Relaxed structures from a DFT study of these cases:
- an N dangling bond (backed by two Si) with added H near the interface of Si2N2O on Si(001)
- an N dangling bond (backed by two Si) near the interface of Si2N2O on Si(001)

They can include metastable forms and reference structures, such as a clean host or a free molecule. Learned potentials proposed many of the starting structures, and made any amorphous part.

A periodic cell (H7N50O25Si161, net moment 1 μB), relaxed in HSE06:
243
Lattice="11.5491 0 0 0 11.5491 0 -0.0578 0.2343 28.0609" pbc="T T T"
O 7.331 7.485 0.097
N 11.328 0.216 0.161
N 3.517 3.278 0.348
Si 9.513 3.905 0.729
Si 6.546 11.499 0.695
Si 1.383 0.303 0.889
Si 5.101 3.674 0.931
Si 5.869 7.635 0.853
Si 1.361 7.734 0.908
Si 9.708 0.092 0.981
Si 10.477 7.794 1.011
Si 2.099 3.984 1.131
Si 1.893 9.781 2.039
Si 5.833 1.808 2.136
Si 9.626 5.858 2.095
Si 5.96 9.643 2.098
Si 5.576 5.706 2.179
Si 9.542 2.053 2.254
Si 9.759 9.67 2.255
Si 1.685 2.059 2.408
Si 1.929 5.948 2.361
Si 7.638 5.808 3.445
Si 3.897 9.752 3.378
Si 3.816 1.907 3.492
Si 7.645 1.991 3.606
Si 11.482 5.76 3.6
Si 7.785 9.613 3.569
Si 0.095 9.736 3.619
Si 11.375 2.032 3.744
Si 3.828 5.92 3.693
Si 3.838 3.874 4.871
Si 7.678 3.94 4.904
Si 7.684 7.698 4.912
Si -0.011 7.753 4.916
Si 3.867 7.892 4.914
Si 3.832 11.586 4.89
Si 7.705 11.575 4.914
Si 11.519 0.066 5.014
Si 11.484 3.937 5.054
Si 1.93 0.068 6.299
Si 5.763 0.057 6.258
Si 1.935 3.89 6.274
Si 5.747 3.932 6.253
Si 9.549 3.934 6.341
Si 9.607 7.742 6.295
Si 1.927 7.782 6.273
Si 5.771 7.798 6.299
Si 9.585 11.59 6.337
Si 5.766 2.006 7.612
Si 1.944 5.824 7.613
Si 5.739 5.839 7.638
Si 1.927 1.994 7.655
Si 9.585 1.992 7.668
Si 9.592 5.838 7.693
Si 1.903 9.695 7.657
Si 5.767 9.72 7.665
Si 9.582 9.67 7.684
Si -0.015 2.001 8.997
Si 3.852 2.022 8.996
Si 7.661 2.005 9.017
Si 0.017 5.8 8.983
Si 3.827 5.817 9.016
Si 7.654 5.832 9.03
Si -0.015 9.69 9.021
Si 3.834 9.715 9.02
Si 7.664 9.719 9.055
Si 0.011 7.722 10.322
Si 3.83 7.756 10.332
Si -0.014 0.094 10.363
Si 3.841 0.126 10.367
Si 7.665 0.117 10.41
Si 0 3.9 10.399
Si 3.821 3.905 10.418
Si 7.667 3.902 10.417
Si 7.649 7.764 10.361
Si 9.621 7.729 11.636
Si 9.62 0.107 11.729
Si 1.916 0.167 11.722
Si 5.724 7.731 11.709
Si 1.922 7.761 11.694
Si 5.731 0.131 11.774
Si 1.898 3.901 11.817
Si 5.737 3.885 11.794
Si 9.619 3.896 11.766
Si 9.634 9.656 12.948
Si 1.911 9.745 12.952
Si 5.698 9.681 12.989
Si 5.749 5.823 13.115
Si 1.925 5.876 13.116
Si 9.583 5.864 13.062
Si 9.663 1.984 13.18
Si 1.892 1.998 13.262
Si 5.724 2.014 13.256
Si 7.674 9.548 14.2
Si 3.774 9.703 14.341
Si 0.008 9.83 14.281
Si 11.5 6 14.397
Si 7.738 1.948 14.526
Si 3.853 5.811 14.509
Si 7.681 5.787 14.465
Si -0.027 2.042 14.696
Si 3.791 1.99 14.708
Si 7.665 11.373 15.587
Si 3.775 7.813 15.725
Si 7.602 7.76 15.729
Si -0.014 8.009 15.677
Si 7.821 3.902 15.897
Si 0.005 4.196 15.855
Si 3.796 11.445 15.912
Si 11.447 11.494 15.946
Si 3.807 4.011 16.079
Si 9.555 8.238 16.908
Si 5.851 10.692 16.884
Si 1.858 7.878 17.101
Si 5.656 8.18 17.057
Si 5.897 3.677 17.219
Si 9.37 11.126 17.162
Si 9.733 4.439 17.315
Si 1.805 4.648 17.333
Si 1.835 11.105 17.276
O 9.3 1.012 17.997
N 1.691 6.31 18.032
N 1.915 9.455 18.008
N 9.106 9.602 18.05
N 6.085 2.201 18.25
H 10.056 3.368 18.279
O 5.328 7.264 18.42
O 1.516 3.494 18.484
Si 9.773 6.603 18.461
N 1.941 0.651 18.63
N 6.309 4.697 18.615
Si 6.16 0.501 18.709
N 8.266 7.171 19.091
Si 1.737 2.207 19.433
Si 5.504 5.98 19.419
Si 8.853 1.465 19.476
Si 6.645 3.267 19.492
Si 8.303 8.865 19.475
N 11.027 7.07 19.635
N 4.866 11.213 19.583
Si 3.33 0.345 19.717
Si 1.117 6.568 19.683
Si 1.681 9.471 19.718
N 7.5 0.488 19.857
H 7.91 6.692 19.912
O 6.817 9.401 19.925
N 3.378 2.048 19.986
N 8.246 3.022 19.952
N 4.113 5.133 19.993
O 0.108 9.675 20.074
N 2.113 7.912 20.345
O 10.117 1.172 20.442
Si 4.125 3.418 20.667
Si 10.852 8.414 20.726
Si 5.509 10.016 20.743
N 2.576 10.636 20.655
O 5.72 3.132 20.831
N 1.341 5.316 20.773
O 6.263 6.487 20.826
N 0.801 2.497 20.931
N 9.232 8.811 20.938
Si 2.998 5.476 21.232
N 4.721 8.603 21.445
Si 7.485 0.353 21.57
Si 10.84 2.07 21.586
Si 8.43 3.269 21.667
O 10.039 3.495 21.779
Si 1.339 3.905 21.784
Si 3.071 8.127 21.815
N 3.055 3.887 21.872
N 6.004 11.174 21.964
H 7.693 4.445 22.108
Si 5.9 7.458 22.109
O 11.499 8.162 22.193
Si 2.435 10.763 22.335
N 8.682 10.986 22.341
N 8.026 1.779 22.473
N 3.068 6.575 22.508
Si 8.67 9.302 22.477
N 7.144 8.507 22.735
O 1.088 11.471 22.808
N 2.525 9.219 22.992
O 3.619 11.601 22.997
Si 5.17 0.339 23.243
N 10.734 1.42 23.206
N 5.104 2.06 23.292
H 5.963 2.591 23.303
Si 9.117 0.727 23.399
N 0.791 4.269 23.42
N 5.381 6.383 23.463
H 6.706 8.941 23.549
Si 11.073 8.064 23.753
Si 0.798 1.103 23.878
N 2.161 2.162 23.94
O 7.94 6.065 23.866
N 9.721 9.135 23.906
Si 3.776 5.975 23.986
N 10.509 6.493 23.963
Si 3.831 2.599 24.264
Si 11.298 5.091 24.41
N 3.485 4.318 24.451
Si 6.523 5.984 24.618
Si 1.869 3.715 24.687
Si 2.14 9.337 24.651
Si 9.189 5.935 24.841
N 5.609 11.334 24.825
N 0.842 8.181 24.861
H 1.65 10.656 24.902
N 8.489 11.581 24.903
N 9.863 4.35 25.026
O 6.561 4.491 25.253
Si 9.189 10.043 25.272
O 0.56 0.723 25.439
N 3.21 6.816 25.388
N 0.729 5.464 25.83
O 6.424 7.129 25.771
O 3.366 9.338 25.77
N 4.104 2.002 25.916
Si 1.516 6.955 25.864
Si 5.448 0.971 26.082
O 8.098 9.19 26.124
N 6.874 1.968 26.153
N 9.794 1.739 26.325
N 1.639 3.198 26.341
O 8.889 6.675 26.254
O 10.399 10.51 26.258
Si 8.26 0.986 26.384
Si 10.979 0.482 26.536
Si 9.764 3.434 26.455
Si 6.889 3.634 26.611
Si 7.685 7.714 26.603
Si 3.526 7.973 26.643
Si 2.945 2.381 27.129
Si 0.816 4.384 27.254
N 8.381 3.879 27.383
N 1.975 7.629 27.391
O 5.434 11.718 27.502
O 5.791 4.215 27.598
N 10.797 3.988 27.695
O 4.686 8.036 27.731
H 10.015 8.157 27.66
O 2.408 0.972 27.786
N 8.142 0.294 28.014
